Relaxed crystal structures

RbCuO2 (Cmcm), relaxed in HSE06:
{"group": "Cmcm", "cell": {"a": 4.879, "b": 11.948, "c": 5.395}, "sites": [["Rb", "4c", 0, 0.1929, 0.25], ["Cu", "4c", 0, 0.4983, 0.25], ["O", "8f", 0, 0.3987, -0.0035]]}

Cu2ZnO4 (I41/amd), relaxed in HSE06:
{"group": "I4_1/amd", "origin": 2, "cell": {"a": 5.394, "c": 10.737}, "sites": [["Cu", "8c", 0, 0, 0], ["Zn", "4b", 0, 0.25, 0.375], ["O", "16h", 0, 0.0251, 0.7465]]}

CuScO2 (R-3m), relaxed in HSE06:
{"group": "R-3m", "cell": {"a": 3.222, "c": 17.058}, "sites": [["Cu", "3a", 0, 0, 0], ["Sc", "3b", 0, 0, 0.5], ["O", "6c", 0, 0, 0.1074]]}

CuAlO2 (R-3m), relaxed in HSE06:
{"group": "R-3m", "cell": {"a": 2.855, "c": 16.933}, "sites": [["Cu", "3a", 0, 0, 0], ["Al", "3b", 0, 0, 0.5], ["O", "6c", 0, 0, 0.1099]]}

YCuO2 (P63/mmc), relaxed in HSE06:
{"group": "P6_3/mmc", "cell": {"a": 3.526, "c": 11.383}, "sites": [["Y", "2a", 0, 0, 0], ["Cu", "2c", "1/3", "2/3", 0.25], ["O", "4f", "1/3", "2/3", 0.0902]]}

CuNbO3 (C2/m), relaxed in HSE06:
{"group": "C2/m", "cell": {"a": 9.563, "b": 8.547, "c": 6.882, "beta": 87.97}, "sites": [["Cu", "4g", 0, 0.1653, 0], ["Cu", "4i", 0.222, 0, 0.2042], ["Nb", "4h", 0, 0.201, 0.5], ["Nb", "4i", 0.2451, 0, 0.7195], ["O", "4i", 0.1304, 0, 0.444], ["O", "4i", 0.3013, 0, 0.9624], ["O", "8j", 0.0893, 0.1629, 0.7527], ["O", "8j", 0.1326, 0.3378, 0.3949]]}

CuTaO3 (C2/m), relaxed in HSE06:
{"group": "C2/m", "cell": {"a": 9.568, "b": 8.56, "c": 6.907, "beta": 87.71}, "sites": [["Cu", "4g", 0, 0.1656, 0], ["Cu", "4i", 0.2222, 0, 0.2031], ["Ta", "4h", 0, 0.1999, 0.5], ["Ta", "4i", 0.2454, 0, 0.7193], ["O", "4i", 0.1303, 0, 0.4438], ["O", "4i", 0.3031, 0, 0.9631], ["O", "8j", 0.089, 0.1622, 0.7515], ["O", "8j", 0.1332, 0.3383, 0.395]]}

KCuO2 (Cmcm), relaxed in HSE06:
{"group": "Cmcm", "cell": {"a": 4.488, "b": 11.651, "c": 5.378}, "sites": [["K", "4c", 0, 0.1987, 0.25], ["Cu", "4c", 0, 0.498, 0.25], ["O", "8f", 0, 0.3959, -0.0041]]}

CsCuO2 (Cmcm), relaxed in HSE06:
{"group": "Cmcm", "cell": {"a": 5.345, "b": 12.232, "c": 5.405}, "sites": [["Cs", "4c", 0, 0.1867, 0.25], ["Cu", "4c", 0, 0.4986, 0.25], ["O", "8f", 0, 0.4012, -0.003]]}
